Relaxed surfaces of NiTi2Te6 (P-3m1)

Miller indices refer to the conventional cell with roughly a = 3.8 Å, c = 18.5 Å. A slab's termination, or an adsorbate's site, needn't be the most stable one. Unless it was free, the lattice is the bulk crystal's, which may come from another functional.

A (0001) slab (1 Ni, 6 Te and 2 Ti atoms), relaxed in r2SCAN:
9
Lattice="3.8343 0 0 -1.9171 3.3206 0 0 0 30.3684" pbc="T T F"
Te 1.917 1.107 7.333
Ti 0 0 9.01
Te 0 2.214 10.696
Te 1.917 1.107 13.894
Ni 0 0 15.184
Te 0 2.214 16.474
Te 1.917 1.107 19.672
Ti 0 0 21.358
Te 0 2.214 23.035
